Relaxed structures from a DFT study of SiClI2 adsorbed on Co/Si-terminated CoSi2(110)

They can include metastable forms and reference structures, such as a clean host or a free molecule. Learned potentials proposed many of the starting structures, and made any amorphous part.

A slab (ClCo30I2Si61), relaxed in rev-vdW-DF2 with the first 54 atoms held:
94
Lattice="11.3475 0 0 -3.7825 10.6985 0 0 0 25" pbc="T T F"
Co 0 0 6
Si 6.935 0.446 6
Si 9.456 1.337 6
Co 5.043 1.783 6
Si 0.63 2.229 6
Si 3.152 3.12 6
Co -1.261 3.566 6
Si 5.674 4.012 6
Si 8.195 4.904 6
Co 3.783 5.349 6
Si -0.63 5.795 6
Si 1.891 6.687 6
Co -2.522 7.132 6
Si 4.413 7.578 6
Si 6.935 8.47 6
Co 2.522 8.915 6
Si -1.891 9.361 6
Si 0.63 10.253 6
Si 1.261 0.446 7.891
Co 8.195 0.892 7.891
Si 3.783 1.337 7.891
Si 6.304 2.229 7.891
Co 1.891 2.675 7.891
Si 8.826 3.12 7.891
Si 0 4.012 7.891
Co 6.935 4.458 7.891
Si 2.522 4.904 7.891
Si 5.043 5.795 7.891
Co 0.63 6.241 7.891
Si 7.565 6.687 7.891
Si -1.261 7.578 7.891
Co 5.674 8.024 7.891
Si 1.261 8.47 7.891
Si 3.782 9.361 7.891
Co -0.63 9.807 7.891
Si 6.304 10.253 7.891
Co 0 0 9.783
Si 6.935 0.446 9.783
Si 9.456 1.337 9.783
Co 5.043 1.783 9.783
Si 0.63 2.229 9.783
Si 3.152 3.12 9.783
Co -1.261 3.566 9.783
Si 5.674 4.012 9.783
Si 8.195 4.904 9.783
Co 3.783 5.349 9.783
Si -0.63 5.795 9.783
Si 1.891 6.687 9.783
Co -2.522 7.132 9.783
Si 4.413 7.578 9.783
Si 6.935 8.47 9.783
Co 2.522 8.915 9.783
Si -1.891 9.361 9.783
Si 0.63 10.253 9.783
Co 1.892 2.683 11.63
Co 0.618 6.238 11.599
Co 5.695 8.026 11.639
Co -0.628 9.822 11.621
Si 1.247 0.421 11.709
Co 8.183 0.881 11.745
Si 3.799 1.349 11.717
Si 6.281 2.222 11.691
Si 8.834 3.136 11.675
Si -0.014 4.014 11.71
Co 6.937 4.45 11.712
Si 2.519 4.92 11.694
Si 5.02 5.822 11.678
Si 7.587 6.702 11.692
Si -1.267 7.592 11.68
Si 1.248 8.464 11.684
Si 3.788 9.315 11.669
Si 6.339 10.247 11.713
Si 9.552 1.419 13.423
Si 6.822 0.338 13.477
Si 0.796 2.216 13.527
Si 5.561 4.069 13.461
Si 8.275 4.949 13.51
Si 4.432 7.597 13.542
Si 6.941 8.459 13.539
Co 2.506 8.861 13.538
Co 5.029 1.839 13.604
Si 3.123 3.145 13.558
Co -1.249 3.606 13.643
Co 3.746 5.393 13.572
Si -0.583 5.85 13.561
Si 1.785 6.647 13.56
Co -2.501 7.16 13.554
Si -1.824 9.38 13.563
Si 0.576 10.213 13.585
Co -0.002 0.023 13.664
Si -0.265 3.057 15.521
I 6.61 1.737 15.751
I 11.154 0.507 16.279
Cl 0.601 4.084 17.097

A slab (ClCo30I2Si61), relaxed in rev-vdW-DF2 with the first 54 atoms held:
94
Lattice="11.3475 0 0 -3.7825 10.6985 0 0 0 25" pbc="T T F"
Co 0 0 6
Si 6.935 0.446 6
Si 9.456 1.337 6
Co 5.043 1.783 6
Si 0.63 2.229 6
Si 3.152 3.12 6
Co -1.261 3.566 6
Si 5.674 4.012 6
Si 8.195 4.904 6
Co 3.783 5.349 6
Si -0.63 5.795 6
Si 1.891 6.687 6
Co -2.522 7.132 6
Si 4.413 7.578 6
Si 6.935 8.47 6
Co 2.522 8.915 6
Si -1.891 9.361 6
Si 0.63 10.253 6
Si 1.261 0.446 7.891
Co 8.195 0.892 7.891
Si 3.783 1.337 7.891
Si 6.304 2.229 7.891
Co 1.891 2.675 7.891
Si 8.826 3.12 7.891
Si 0 4.012 7.891
Co 6.935 4.458 7.891
Si 2.522 4.904 7.891
Si 5.043 5.795 7.891
Co 0.63 6.241 7.891
Si 7.565 6.687 7.891
Si -1.261 7.578 7.891
Co 5.674 8.024 7.891
Si 1.261 8.47 7.891
Si 3.782 9.361 7.891
Co -0.63 9.807 7.891
Si 6.304 10.253 7.891
Co 0 0 9.783
Si 6.935 0.446 9.783
Si 9.456 1.337 9.783
Co 5.043 1.783 9.783
Si 0.63 2.229 9.783
Si 3.152 3.12 9.783
Co -1.261 3.566 9.783
Si 5.674 4.012 9.783
Si 8.195 4.904 9.783
Co 3.783 5.349 9.783
Si -0.63 5.795 9.783
Si 1.891 6.687 9.783
Co -2.522 7.132 9.783
Si 4.413 7.578 9.783
Si 6.935 8.47 9.783
Co 2.522 8.915 9.783
Si -1.891 9.361 9.783
Si 0.63 10.253 9.783
Co 1.888 2.677 11.614
Co 0.628 6.239 11.591
Co -0.628 9.789 11.608
Si 1.262 0.444 11.683
Co 8.194 0.893 11.706
Si 3.758 1.321 11.675
Si 6.282 2.218 11.698
Si 8.844 3.105 11.68
Si -0.005 4.002 11.696
Co 6.924 4.458 11.729
Si 2.517 4.901 11.699
Si 5.017 5.811 11.689
Si 7.586 6.726 11.698
Si -1.281 7.568 11.729
Co 5.685 8.028 11.671
Si 1.264 8.459 11.704
Si 3.772 9.342 11.698
Si 6.325 10.255 11.685
Si 8.311 4.96 13.36
Co 0.027 0.007 13.549
Si 6.834 0.382 13.469
Si 9.556 1.369 13.504
Co 4.973 1.735 13.53
Si 5.527 3.962 13.472
Si -0.499 5.793 13.536
Si 4.386 7.562 13.523
Si 6.985 8.489 13.524
Si 0.684 2.258 13.575
Si 3.058 3.093 13.607
Co -1.262 3.602 13.649
Co 3.744 5.354 13.564
Si 1.801 6.649 13.588
Co 2.499 8.876 13.579
Si -1.832 9.397 13.56
Si 0.548 10.188 13.6
Co -2.485 7.11 13.674
Si 9.456 3.962 15.73
I 6.904 3.402 16.209
I -2.181 6.613 16.247
Cl -0.986 3.255 17.468

A slab (ClCo30I2Si61), relaxed in rev-vdW-DF2 with the first 54 atoms held:
94
Lattice="11.3475 0 0 -3.7825 10.6985 0 0 0 25" pbc="T T F"
Co 0 0 6
Si 6.935 0.446 6
Si 9.456 1.337 6
Co 5.043 1.783 6
Si 0.63 2.229 6
Si 3.152 3.12 6
Co -1.261 3.566 6
Si 5.674 4.012 6
Si 8.195 4.904 6
Co 3.783 5.349 6
Si -0.63 5.795 6
Si 1.891 6.687 6
Co -2.522 7.132 6
Si 4.413 7.578 6
Si 6.935 8.47 6
Co 2.522 8.915 6
Si -1.891 9.361 6
Si 0.63 10.253 6
Si 1.261 0.446 7.891
Co 8.195 0.892 7.891
Si 3.783 1.337 7.891
Si 6.304 2.229 7.891
Co 1.891 2.675 7.891
Si 8.826 3.12 7.891
Si 0 4.012 7.891
Co 6.935 4.458 7.891
Si 2.522 4.904 7.891
Si 5.043 5.795 7.891
Co 0.63 6.241 7.891
Si 7.565 6.687 7.891
Si -1.261 7.578 7.891
Co 5.674 8.024 7.891
Si 1.261 8.47 7.891
Si 3.782 9.361 7.891
Co -0.63 9.807 7.891
Si 6.304 10.253 7.891
Co 0 0 9.783
Si 6.935 0.446 9.783
Si 9.456 1.337 9.783
Co 5.043 1.783 9.783
Si 0.63 2.229 9.783
Si 3.152 3.12 9.783
Co -1.261 3.566 9.783
Si 5.674 4.012 9.783
Si 8.195 4.904 9.783
Co 3.783 5.349 9.783
Si -0.63 5.795 9.783
Si 1.891 6.687 9.783
Co -2.522 7.132 9.783
Si 4.413 7.578 9.783
Si 6.935 8.47 9.783
Co 2.522 8.915 9.783
Si -1.891 9.361 9.783
Si 0.63 10.253 9.783
Co 8.195 0.896 11.609
Co 6.932 4.459 11.595
Co 5.676 8.01 11.611
Si 1.236 0.441 11.703
Si 3.797 1.326 11.673
Si 6.299 2.222 11.693
Co 1.883 2.679 11.699
Si 8.821 3.125 11.705
Si -0.025 4.015 11.702
Si 2.543 4.931 11.706
Si 5.017 5.788 11.729
Co 0.634 6.241 11.673
Si 7.566 6.677 11.704
Si -1.276 7.566 11.701
Si 1.276 8.47 11.679
Si 3.786 9.36 11.68
Co -0.636 9.807 11.711
Si 6.293 10.242 11.691
Si 3.239 3.129 13.413
Si 0.521 2.193 13.498
Si 5.775 4.024 13.523
Si -0.673 5.784 13.517
Si 1.939 6.716 13.517
Co 2.546 8.923 13.54
Si -1.992 9.318 13.494
Si 0.735 10.297 13.493
Si 6.987 0.465 13.563
Si 9.372 1.314 13.58
Co 5.045 1.82 13.633
Co 10.049 3.571 13.576
Si 8.099 4.869 13.599
Co 8.797 7.103 13.574
Si 4.466 7.606 13.557
Si 6.854 8.429 13.586
Co 7.519 10.68 13.564
Co 3.798 5.319 13.665
Si 4.802 2.174 15.813
I 3.949 4.757 16.228
Cl 3.304 1.168 16.881
I 6.791 2.084 17.32

A slab (ClCo30I2Si61), relaxed in rev-vdW-DF2 with the first 54 atoms held:
94
Lattice="11.3475 0 0 -3.7825 10.6985 0 0 0 25" pbc="T T F"
Co 0 0 6
Si 6.935 0.446 6
Si 9.456 1.337 6
Co 5.043 1.783 6
Si 0.63 2.229 6
Si 3.152 3.12 6
Co -1.261 3.566 6
Si 5.674 4.012 6
Si 8.195 4.904 6
Co 3.783 5.349 6
Si -0.63 5.795 6
Si 1.891 6.687 6
Co -2.522 7.132 6
Si 4.413 7.578 6
Si 6.935 8.47 6
Co 2.522 8.915 6
Si -1.891 9.361 6
Si 0.63 10.253 6
Si 1.261 0.446 7.891
Co 8.195 0.892 7.891
Si 3.783 1.337 7.891
Si 6.304 2.229 7.891
Co 1.891 2.675 7.891
Si 8.826 3.12 7.891
Si 0 4.012 7.891
Co 6.935 4.458 7.891
Si 2.522 4.904 7.891
Si 5.043 5.795 7.891
Co 0.63 6.241 7.891
Si 7.565 6.687 7.891
Si -1.261 7.578 7.891
Co 5.674 8.024 7.891
Si 1.261 8.47 7.891
Si 3.782 9.361 7.891
Co -0.63 9.807 7.891
Si 6.304 10.253 7.891
Co 0 0 9.783
Si 6.935 0.446 9.783
Si 9.456 1.337 9.783
Co 5.043 1.783 9.783
Si 0.63 2.229 9.783
Si 3.152 3.12 9.783
Co -1.261 3.566 9.783
Si 5.674 4.012 9.783
Si 8.195 4.904 9.783
Co 3.783 5.349 9.783
Si -0.63 5.795 9.783
Si 1.891 6.687 9.783
Co -2.522 7.132 9.783
Si 4.413 7.578 9.783
Si 6.935 8.47 9.783
Co 2.522 8.915 9.783
Si -1.891 9.361 9.783
Si 0.63 10.253 9.783
Co 1.885 2.671 11.61
Co 0.626 6.241 11.611
Co -0.634 9.819 11.593
Si 1.245 0.456 11.699
Co 8.196 0.891 11.704
Si 3.785 1.343 11.707
Si 6.285 2.244 11.698
Si 8.84 3.132 11.685
Si -0.005 4.009 11.686
Co 6.946 4.465 11.659
Si 2.513 4.9 11.693
Si 5.031 5.765 11.689
Si 7.614 6.666 11.703
Si -1.277 7.575 11.725
Co 5.667 8.013 11.733
Si 1.233 8.466 11.681
Si 3.759 9.358 11.698
Si 6.309 10.271 11.681
Si 7.064 8.492 13.363
Si 6.815 0.434 13.47
Si 9.552 1.367 13.503
Co -1.247 3.573 13.549
Si 5.665 4.02 13.533
Si 8.231 4.91 13.534
Si 4.267 7.525 13.475
Co 2.437 8.906 13.528
Si -1.789 9.452 13.533
Co 5.004 1.81 13.579
Si 0.684 2.246 13.578
Si 3.047 3.086 13.573
Co 3.759 5.313 13.563
Si -0.559 5.798 13.557
Si 1.81 6.64 13.609
Si 0.537 10.258 13.611
Co -2.492 7.174 13.677
Co -3.762 10.668 13.652
Si 7.339 9.982 15.732
I -2.539 7.756 16.248
I 5.013 8.766 16.203
Cl -0.01 0.4 17.477
